Relaxed point defects in B4C (Cm)

Each is one defect in a periodic cell, named by the atoms that it adds and removes. Nearby atoms may have rearranged, and its site needn't be the most stable one. Unless it was free, the lattice is the bulk crystal's, which may come from another functional.

C in place of one B atom (B95C25, charge -2, atomic moments summing to 0.6 μB), loosely relaxed in r2SCAN:
120
Lattice="-4.8624 0 8.8413 -8.7532 -5.5942 -0.0008 8.7532 -5.5942 0.0008" pbc="T T T"
B -4.37 -8.388 -0.001
B -4.368 -2.798 -0.001
B 0.871 -9.751 0.521
B 0.872 -7.03 0.52
B -3.504 -6.949 0.536
B 5.259 -6.946 0.515
B -3.505 -4.236 0.533
B 0.867 -4.156 0.517
B 5.263 -4.236 0.512
B 0.878 -1.431 0.518
B -1.994 -9.285 1.345
B -6.364 -6.493 1.346
B 2.385 -6.493 1.334
B -6.366 -4.695 1.34
B 2.385 -4.694 1.329
B -1.995 -1.906 1.343
B -0.571 -10.278 1.427
B -4.945 -7.48 1.43
B -2.005 -7.479 1.358
B 3.811 -7.48 1.424
B -0.569 -6.498 1.437
B -0.571 -4.686 1.433
B -4.948 -3.703 1.431
B -2.01 -3.712 1.359
B 3.813 -3.704 1.422
B -0.57 -0.909 1.429
B 0.947 -9.767 2.268
B 0.953 -7.013 2.268
B 5.319 -6.972 2.267
B -3.452 -6.947 2.291
B -3.457 -4.243 2.291
B 0.95 -4.169 2.266
B 5.323 -4.215 2.266
B 0.95 -1.418 2.267
B -2.565 -8.382 2.791
B -6.895 -5.59 2.785
B 1.83 -5.59 2.78
B -2.57 -2.805 2.789
B -4.362 -8.383 2.899
B -8.712 -5.593 2.896
B 0.037 -5.591 2.907
B -4.364 -2.806 2.898
C 1.068 -8.387 3.095
C -3.398 -5.59 3.138
C 5.454 -5.593 3.095
C 1.067 -2.798 3.095
B -0.273 -8.392 3.577
B 4.11 -5.591 3.566
B -0.276 -2.79 3.569
C -4.53 -5.617 4.038
C -1.61 -8.392 4.083
C -5.968 -5.592 4.066
C 2.774 -5.591 4.074
C -1.612 -2.791 4.08
B -2.43 -11.186 4.416
C -5.096 -8.393 4.384
B 1.93 -8.396 4.429
C -9.449 -5.591 4.392
B -2.394 -5.59 4.382
C -0.666 -5.588 4.396
C -5.092 -2.794 4.386
B 1.926 -2.789 4.431
B -1.56 -9.751 4.945
B -1.574 -7.021 4.943
B 2.822 -6.961 4.936
B -5.975 -6.926 4.938
B -5.961 -4.256 4.939
B -1.569 -4.162 4.941
B 2.829 -4.222 4.937
B -1.559 -1.433 4.941
B -4.433 -7.445 5.718
B -4.429 -3.724 5.739
B -3.007 -10.272 5.848
B -4.427 -9.272 5.764
B -8.806 -6.499 5.767
B -3.013 -6.489 5.826
B -0.036 -6.487 5.782
B -8.804 -4.693 5.767
B -2.999 -4.682 5.834
B -0.027 -4.707 5.781
B -4.432 -1.908 5.759
B -3.008 -0.908 5.847
B -7.393 -7.5 5.853
B 1.377 -7.46 5.865
B -7.387 -3.691 5.856
B 1.38 -3.729 5.874
B -1.489 -9.765 6.694
B -5.868 -6.962 6.679
B -1.467 -7.011 6.69
B 2.888 -6.961 6.689
B -5.864 -4.222 6.682
B -1.465 -4.175 6.687
B 2.893 -4.224 6.691
B -1.492 -1.421 6.691
B -4.982 -8.392 7.194
B -9.37 -5.594 7.211
B -0.614 -5.593 7.216
B -4.988 -2.792 7.196
B -6.771 -8.385 7.326
B -11.168 -5.594 7.319
B -2.426 -5.597 7.298
B -6.778 -2.799 7.325
C -1.347 -8.391 7.518
C -5.742 -5.592 7.524
C 3.042 -5.593 7.511
C -1.351 -2.794 7.519
B 1.644 -5.586 7.83
B -2.694 -8.383 7.982
B -7.08 -5.595 8.008
B -2.698 -2.806 7.979
C -4.033 -8.388 8.493
C -8.422 -5.593 8.502
C 0.353 -5.595 8.494
C -4.036 -2.795 8.492
C -7.5 -8.391 8.816
C -11.883 -5.592 8.813
B -4.867 -5.595 8.839
C -3.135 -5.594 8.801
B 3.88 -5.594 8.837
C -7.499 -2.791 8.818

C in place of one B atom (B95C25, charge -4, atomic moments summing to 0.6 μB), loosely relaxed in r2SCAN:
120
Lattice="-4.8624 0 8.8413 -8.7532 -5.5942 -0.0008 8.7532 -5.5942 0.0008" pbc="T T T"
B -8.652 -5.593 0.009
B -0.001 -5.595 0.013
B -3.491 -6.976 0.526
B 0.87 -7.049 0.51
B 5.279 -6.945 0.522
B -3.493 -4.216 0.525
B 5.284 -4.247 0.522
B 0.866 -4.14 0.51
B 0.71 -9.687 0.598
B 0.716 -1.499 0.598
B -6.334 -6.864 0.808
B -6.337 -4.33 0.806
B 2.382 -6.497 1.32
B 2.381 -4.693 1.318
B -1.984 -9.288 1.383
B -4.92 -7.531 1.404
B -1.991 -7.488 1.37
B 3.834 -7.455 1.413
B -4.926 -3.659 1.405
B -1.993 -3.707 1.371
B 3.838 -3.735 1.414
B -1.984 -1.907 1.378
B -0.553 -6.503 1.455
B -0.555 -4.688 1.454
B -0.569 -10.231 1.674
B -0.57 -0.964 1.678
B -7.361 -6.985 2.208
B -7.373 -4.209 2.208
B 0.963 -7.052 2.277
B -3.441 -6.978 2.284
B 5.32 -6.965 2.28
B -3.442 -4.211 2.283
B 5.322 -4.225 2.28
B 0.96 -4.138 2.28
B -2.568 -8.395 2.822
B 1.831 -5.594 2.772
B -2.572 -2.793 2.821
B -4.362 -8.403 2.901
B 0.051 -5.596 2.909
B -4.366 -2.789 2.899
C -7.246 -5.598 2.991
C 1.135 -8.455 3.059
B -8.82 -5.597 3.131
C -3.358 -5.595 3.115
C 5.456 -5.595 3.116
C 1.133 -2.735 3.058
B -0.295 -8.91 3.204
B -0.298 -2.264 3.196
B -4.754 -5.595 3.465
B 4.111 -5.596 3.583
C -1.526 -8.452 4.024
C -6.103 -5.594 4.028
C -1.53 -2.732 4.024
C 2.773 -5.593 4.085
C -5.099 -8.39 4.393
B 1.898 -8.391 4.416
B -2.417 -5.593 4.406
C -0.684 -5.592 4.379
C -5.1 -2.795 4.392
B 1.898 -2.798 4.414
C -9.53 -5.59 4.518
B 6.289 -5.594 4.474
B -1.498 -7.074 4.889
B -5.956 -6.952 4.937
B -5.955 -4.236 4.937
B 2.806 -4.224 4.949
B -1.502 -4.109 4.892
B -1.603 -9.731 4.984
B 2.801 -6.963 4.951
B -1.599 -1.457 4.984
B -4.428 -7.477 5.75
B -4.44 -9.276 5.771
B -8.849 -6.501 5.817
B -2.978 -6.511 5.818
B -0.061 -6.5 5.765
B -8.849 -4.691 5.814
B -2.978 -4.673 5.817
B -0.061 -4.69 5.763
B -4.429 -3.713 5.752
B -4.441 -1.912 5.768
B -3.03 -10.267 5.865
B -7.403 -7.48 5.856
B 1.361 -7.481 5.852
B -7.403 -3.707 5.86
B 1.362 -3.706 5.853
B -3.031 -0.919 5.867
B -1.517 -9.738 6.73
B -5.876 -6.965 6.683
B -1.505 -7.045 6.689
B 2.887 -6.974 6.701
B -5.874 -4.223 6.684
B 2.889 -4.214 6.7
B -1.508 -4.144 6.692
B -1.515 -1.45 6.729
B -4.977 -8.369 7.21
B -9.403 -5.595 7.229
B -0.626 -5.594 7.191
B -4.978 -2.818 7.208
B -6.771 -8.393 7.317
B -11.212 -5.595 7.295
B -2.413 -5.595 7.293
B -6.773 -2.796 7.317
C -5.75 -5.595 7.526
C -1.404 -8.367 7.555
C 3.042 -5.594 7.557
C -1.407 -2.821 7.558
B -7.095 -5.594 7.995
B 1.704 -5.597 8.029
B -2.62 -8.751 8.393
B -2.622 -2.44 8.394
C -4.107 -8.389 8.505
C -8.428 -5.595 8.514
C 0.35 -5.595 8.484
C -4.108 -2.797 8.504
C -7.47 -8.404 8.819
B -0.429 -8.359 8.794
C -11.815 -5.598 8.775
C -3.136 -5.592 8.793
C -7.47 -2.783 8.819
B -0.425 -2.836 8.794

C in place of one B atom (B95C25, charge -6, atomic moments summing to 0.6 μB), loosely relaxed in r2SCAN:
120
Lattice="-4.8624 0 8.8413 -8.7532 -5.5942 -0.0008 8.7532 -5.5942 0.0008" pbc="T T T"
B -8.584 -5.581 0.002
B -0.004 -5.589 0.017
B -3.493 -6.978 0.533
B 0.86 -7.038 0.511
B 5.27 -6.942 0.53
B 5.278 -4.25 0.529
B -3.494 -4.215 0.531
B 0.855 -4.138 0.512
B 0.68 -9.646 0.606
B 0.706 -1.512 0.595
B -6.343 -6.937 0.802
B -6.356 -4.282 0.773
B 2.379 -6.5 1.321
B 2.381 -4.687 1.32
B -1.986 -9.294 1.376
B -4.92 -7.513 1.435
B -1.988 -7.494 1.369
B 3.833 -7.463 1.421
B -4.939 -3.691 1.436
B -1.991 -3.694 1.368
B 3.844 -3.734 1.425
B -1.984 -1.892 1.363
B -0.555 -6.501 1.461
B -0.558 -4.683 1.459
B -0.565 -10.196 1.691
B -0.562 -0.983 1.692
B -7.364 -6.987 2.204
B -7.334 -4.193 2.189
B 0.962 -7.053 2.282
B -3.422 -6.96 2.285
B 5.318 -6.968 2.282
B -3.428 -4.235 2.282
B 5.324 -4.224 2.283
B 0.961 -4.133 2.282
B -2.563 -8.39 2.819
B 1.831 -5.593 2.77
B -2.571 -2.801 2.814
B -4.356 -8.397 2.905
B 0.051 -5.595 2.913
B -4.362 -2.794 2.901
C -7.252 -5.588 2.987
C 1.142 -8.453 3.058
B -8.829 -5.567 3.135
C -3.325 -5.595 3.11
C 5.459 -5.595 3.124
C 1.14 -2.738 3.065
B -0.289 -8.961 3.169
B -4.808 -5.578 3.197
B -0.292 -2.241 3.156
B 4.113 -5.599 3.581
C -1.515 -8.461 4.017
C -6.078 -5.598 4.022
C -1.523 -2.728 4.013
C 2.775 -5.592 4.085
C -5.093 -8.384 4.399
B 1.9 -8.393 4.414
B -2.423 -5.596 4.401
C -0.679 -5.592 4.388
C -5.097 -2.798 4.396
B 1.901 -2.795 4.417
C -9.531 -5.592 4.524
B -2.464 -0.001 4.484
B -1.493 -7.076 4.884
B -5.962 -6.928 4.924
B -5.954 -4.256 4.921
B -1.498 -4.11 4.888
B -1.6 -9.73 4.989
B 2.802 -6.964 4.956
B 2.811 -4.221 4.956
B -1.596 -1.461 4.984
B -4.436 -7.473 5.741
B -4.434 -3.715 5.746
B -4.442 -9.273 5.782
B -8.85 -6.507 5.814
B -2.98 -6.511 5.814
B -0.059 -6.501 5.769
B -8.85 -4.69 5.815
B -2.979 -4.674 5.813
B -0.057 -4.69 5.767
B -7.403 -3.707 5.85
B -4.443 -1.913 5.779
B -3.025 -10.268 5.88
B -7.403 -7.483 5.851
B 1.361 -7.48 5.852
B 1.365 -3.709 5.858
B -3.026 -0.924 5.878
B -1.517 -9.739 6.734
B -5.887 -6.959 6.671
B -1.505 -7.048 6.688
B 2.882 -6.97 6.71
B -5.882 -4.226 6.671
B 2.886 -4.218 6.711
B -1.508 -4.144 6.694
B -1.514 -1.459 6.73
B -4.994 -8.353 7.205
B -9.394 -5.599 7.225
B -0.619 -5.594 7.194
B -4.995 -2.828 7.203
B -6.781 -8.394 7.312
B -11.185 -5.606 7.31
B -2.41 -5.596 7.29
B -6.785 -2.797 7.309
C -5.753 -5.592 7.526
C -1.426 -8.366 7.564
C 3.054 -5.589 7.571
C -1.427 -2.825 7.572
B -7.096 -5.593 7.998
B 1.733 -5.617 8.121
B -2.659 -8.726 8.417
B -2.656 -2.476 8.436
C -4.148 -8.359 8.501
C -8.426 -5.598 8.514
C 0.344 -5.597 8.492
C -4.147 -2.815 8.499
C -7.478 -8.4 8.815
B -0.446 -8.359 8.808
C -11.68 -5.62 8.814
C -3.134 -5.59 8.797
C -7.484 -2.793 8.813
B -0.435 -2.836 8.806

C in place of one B atom (B251C64, charge +1), relaxed in r2SCAN:
315
Lattice="1.4597 0 13.2627 -10.6987 -8.3913 -4.4219 10.6987 -8.3913 4.4219" pbc="T T T"
B -8.314 -9.293 -3.081
B -8.314 -7.489 -3.082
B -5.375 -9.764 -2.143
B -5.376 -7.017 -2.142
C -8.93 -8.391 -1.687
B -4.501 -11.188 -1.627
B -4.501 -5.594 -1.627
B -6.298 -11.191 -1.516
B -6.298 -5.588 -1.517
C -5.241 -8.391 -1.307
B -6.601 -8.389 -0.904
B -2.212 -11.185 -0.847
B -2.212 -5.595 -0.847
C -7.987 -8.39 -0.452
C -3.551 -11.187 -0.34
C -3.551 -5.594 -0.34
C -2.643 -13.985 -0.025
B -0.002 -11.189 0
B -4.366 -8.39 0.006
C -2.64 -8.391 -0.023
B -0.002 -5.592 0
C -2.643 -2.797 -0.025
B 0.875 -15.347 0.52
B 0.87 -12.624 0.527
B -3.502 -12.547 0.522
B -3.501 -9.829 0.526
B 0.873 -9.753 0.524
B -7.9 -9.745 0.488
B -7.901 -7.036 0.49
B -3.5 -6.952 0.525
B 0.871 -7.029 0.525
B -3.503 -4.234 0.524
B 0.872 -4.158 0.525
B 0.873 -1.435 0.521
B -1.996 -14.881 1.348
B -1.994 -13.082 1.343
B 2.382 -12.09 1.347
B -6.378 -10.266 1.321
B 2.382 -10.29 1.344
B -1.993 -9.292 1.345
B -1.993 -7.489 1.345
B -6.378 -6.515 1.321
B 2.381 -6.492 1.344
B 2.382 -4.692 1.346
B -1.995 -3.699 1.344
B -1.996 -1.901 1.347
B -0.571 -15.874 1.433
B -0.573 -12.098 1.434
B -0.572 -10.28 1.435
B -4.945 -9.297 1.429
B -4.945 -7.484 1.429
B -0.572 -6.5 1.435
B -0.573 -4.683 1.434
B -0.572 -0.906 1.433
B 0.949 -15.359 2.277
B -3.431 -12.56 2.273
B 0.944 -12.614 2.272
B 5.322 -12.561 2.274
B -7.815 -9.751 2.254
B -3.432 -9.813 2.275
B 0.946 -9.767 2.273
B 5.32 -9.813 2.273
B -7.816 -7.029 2.257
B -3.431 -6.967 2.274
B 0.945 -7.014 2.274
B 5.321 -6.968 2.272
B -3.432 -4.22 2.274
B 0.945 -4.166 2.271
B 5.321 -4.219 2.275
B 0.947 -1.422 2.278
B -2.558 -13.982 2.79
B 1.821 -11.19 2.792
B -2.556 -8.39 2.792
B 6.194 -8.391 2.789
B 1.821 -5.591 2.792
B -2.558 -2.799 2.79
B 0.023 -11.19 2.907
B -4.353 -8.39 2.904
B 4.397 -8.39 2.903
B 0.023 -5.589 2.907
C 1.069 -14.003 3.098
C -3.302 -11.188 3.1
C 5.452 -11.188 3.099
C -7.684 -8.39 3.095
C 1.073 -8.39 3.099
C -3.302 -5.593 3.1
C 5.452 -5.593 3.099
C 1.069 -2.778 3.098
B -0.274 -13.966 3.591
B -4.646 -11.185 3.573
B 4.109 -11.181 3.576
B -9.025 -8.391 3.577
B -0.27 -8.39 3.577
B 8.476 -8.39 3.564
B -4.646 -5.596 3.573
B 4.109 -5.599 3.576
B -0.274 -2.815 3.591
C -1.613 -13.981 4.084
C -5.988 -11.182 4.071
C 2.77 -11.189 4.081
C -1.609 -8.39 4.083
C 7.144 -8.391 4.081
C -5.989 -5.599 4.071
C 2.769 -5.592 4.081
C -1.612 -2.8 4.084
B 1.942 -13.985 4.417
C 3.674 -13.985 4.386
B -2.433 -11.185 4.421
C -0.7 -11.187 4.398
B 6.322 -11.188 4.42
B -6.811 -8.39 4.418
C -5.077 -8.392 4.395
B 1.943 -8.39 4.42
C 3.676 -8.391 4.395
B 10.692 -8.39 4.422
B -2.434 -5.595 4.421
C -0.701 -5.595 4.398
B 6.322 -5.592 4.42
B 1.942 -2.796 4.417
C 3.674 -2.797 4.386
B -1.563 -12.619 4.95
B 2.816 -12.548 4.94
B -5.939 -9.826 4.942
B -1.558 -9.75 4.945
B 2.816 -9.826 4.945
B 7.196 -9.752 4.944
B -5.937 -6.955 4.94
B -1.56 -7.031 4.946
B 2.817 -6.955 4.944
B 7.194 -7.03 4.945
B -1.562 -4.162 4.949
B 2.816 -4.233 4.942
B -0.053 -15.88 5.764
B 1.369 -14.9 5.848
B 1.37 -13.08 5.849
B 4.325 -13.093 5.754
B -0.052 -12.089 5.765
B -0.048 -10.287 5.765
B -4.427 -9.292 5.763
B 4.327 -9.291 5.763
B -4.426 -7.49 5.762
B 4.328 -7.49 5.763
B -0.049 -6.494 5.765
B -0.051 -4.693 5.764
B 1.37 -3.7 5.85
B 4.325 -3.687 5.755
B 1.37 -1.88 5.848
B -0.053 -0.901 5.765
B -3.006 -12.094 5.854
B 5.75 -12.101 5.852
B -3.003 -10.277 5.853
B 5.75 -10.28 5.853
B -7.382 -9.299 5.853
B 1.373 -9.299 5.854
B -7.381 -7.481 5.853
B 1.374 -7.481 5.854
B -3.004 -6.503 5.853
B 5.749 -6.501 5.853
B -3.005 -4.686 5.855
B 5.751 -4.68 5.851
B -1.489 -12.609 6.697
B 2.891 -12.569 6.688
B -5.864 -9.813 6.691
B -1.485 -9.764 6.694
B 2.89 -9.814 6.693
B 7.267 -9.765 6.694
B -5.862 -6.967 6.69
B -1.486 -7.016 6.695
B 2.892 -6.966 6.693
B 7.266 -7.015 6.695
B -1.487 -4.171 6.696
B 2.891 -4.211 6.689
B 3.764 -13.999 7.198
B -0.61 -11.188 7.213
B -4.986 -8.391 7.21
B 3.767 -8.391 7.211
B -0.61 -5.593 7.213
B 3.764 -2.782 7.198
B 1.968 -13.99 7.318
B -2.41 -11.184 7.325
B 6.344 -11.188 7.324
B -6.778 -8.389 7.321
B 1.969 -8.39 7.326
B 10.699 -8.39 7.326
B -2.409 -5.595 7.325
B 6.343 -5.591 7.324
B 1.969 -2.789 7.318
C -1.359 -13.986 7.521
C -5.732 -11.185 7.518
C 3.019 -11.195 7.515
C -1.356 -8.39 7.521
C 7.396 -8.39 7.519
C -5.732 -5.595 7.519
C 3.019 -5.586 7.515
C -1.358 -2.795 7.521
B 1.677 -11.185 7.997
B -2.699 -8.39 7.995
B 6.052 -8.39 7.997
B 1.677 -5.596 7.996
C 0.338 -11.188 8.504
C -4.039 -8.391 8.503
C 4.714 -8.39 8.502
C 0.338 -5.593 8.504
B -0.488 -13.984 8.842
C 1.246 -13.988 8.815
B -4.869 -11.184 8.843
C -3.134 -11.184 8.819
B 3.888 -11.19 8.839
C 5.622 -11.191 8.815
C -7.51 -8.392 8.825
B -0.487 -8.39 8.843
C 1.246 -8.391 8.817
B 8.266 -8.39 8.838
C 10.007 -8.391 8.822
B -4.869 -5.597 8.843
C -3.135 -5.599 8.818
B 3.888 -5.589 8.838
C 5.622 -5.591 8.815
B -0.489 -2.795 8.842
C 1.246 -2.794 8.814
B 0.384 -15.421 9.366
B -3.995 -12.621 9.367
B 4.76 -12.628 9.361
B 0.387 -12.548 9.366
B 0.386 -9.826 9.367
B 4.762 -9.753 9.363
B 9.137 -9.831 9.368
B -3.989 -9.748 9.366
B -3.99 -7.034 9.367
B 0.387 -6.955 9.366
B 4.76 -7.028 9.364
B 9.138 -6.95 9.366
B -3.994 -4.16 9.366
B 0.386 -4.233 9.366
B 4.762 -4.153 9.36
B 0.386 -1.359 9.365
B 1.896 -14.887 10.184
B 1.897 -13.085 10.185
B -2.483 -12.086 10.187
B 6.271 -12.091 10.183
B -2.479 -10.285 10.187
B 6.272 -10.29 10.183
B 1.896 -9.292 10.185
B 1.897 -7.49 10.185
B -2.48 -6.497 10.187
B 6.271 -6.492 10.183
B -2.482 -4.696 10.186
B 6.272 -4.69 10.183
B 1.896 -3.696 10.185
B 1.896 -1.895 10.184
B -1.059 -14.894 10.276
B -1.058 -13.075 10.276
B 3.318 -12.099 10.273
B -5.428 -10.275 10.289
B 3.318 -10.28 10.273
B -1.057 -9.298 10.277
B 7.694 -9.3 10.271
B -1.056 -7.482 10.277
B 7.695 -7.481 10.271
B -5.429 -6.506 10.288
B 3.317 -6.499 10.273
B 3.319 -4.681 10.273
B -1.059 -3.705 10.276
B -1.059 -1.886 10.276
B 0.459 -15.406 11.116
B 0.462 -12.562 11.116
B 4.835 -12.61 11.113
B 0.46 -9.813 11.116
B 4.836 -9.766 11.113
B 9.21 -9.813 11.116
B 0.462 -6.968 11.115
B 4.835 -7.014 11.114
B 9.211 -6.967 11.115
B 0.46 -4.219 11.116
B 4.837 -4.17 11.111
B 0.46 -1.374 11.115
B 1.335 -13.987 11.632
B 5.711 -11.189 11.631
B 1.337 -8.391 11.633
B 10.087 -8.391 11.632
B 5.711 -5.592 11.63
B 1.335 -2.794 11.632
B -0.462 -13.983 11.746
B 3.914 -11.188 11.744
B -0.459 -8.39 11.748
B 8.29 -8.39 11.744
B 3.914 -5.591 11.744
B -0.462 -2.796 11.746
C 0.591 -11.188 11.941
C 4.964 -8.39 11.938
C 0.59 -5.592 11.941
B 3.621 -13.97 12.4
B 7.997 -11.19 12.418
B 3.622 -8.391 12.416
B 7.997 -5.591 12.418
B 3.621 -2.811 12.4
C 2.288 -13.99 12.928
C 6.658 -11.192 12.924
C 2.284 -8.391 12.926
C 11.033 -8.39 12.924
C 6.658 -5.589 12.924
C 2.288 -2.791 12.928
C 3.192 -11.192 13.238
C 7.567 -8.391 13.236
C 3.192 -5.591 13.238
B 5.833 -8.39 13.261
B 6.706 -9.828 13.786
B 6.707 -6.953 13.785
B 8.216 -9.291 14.606
B 8.217 -7.49 14.606
B 5.262 -13.077 14.699
B 5.262 -9.299 14.695
B 5.264 -7.48 14.695
B 5.261 -3.703 14.699
C 11.288 -8.39 16.368
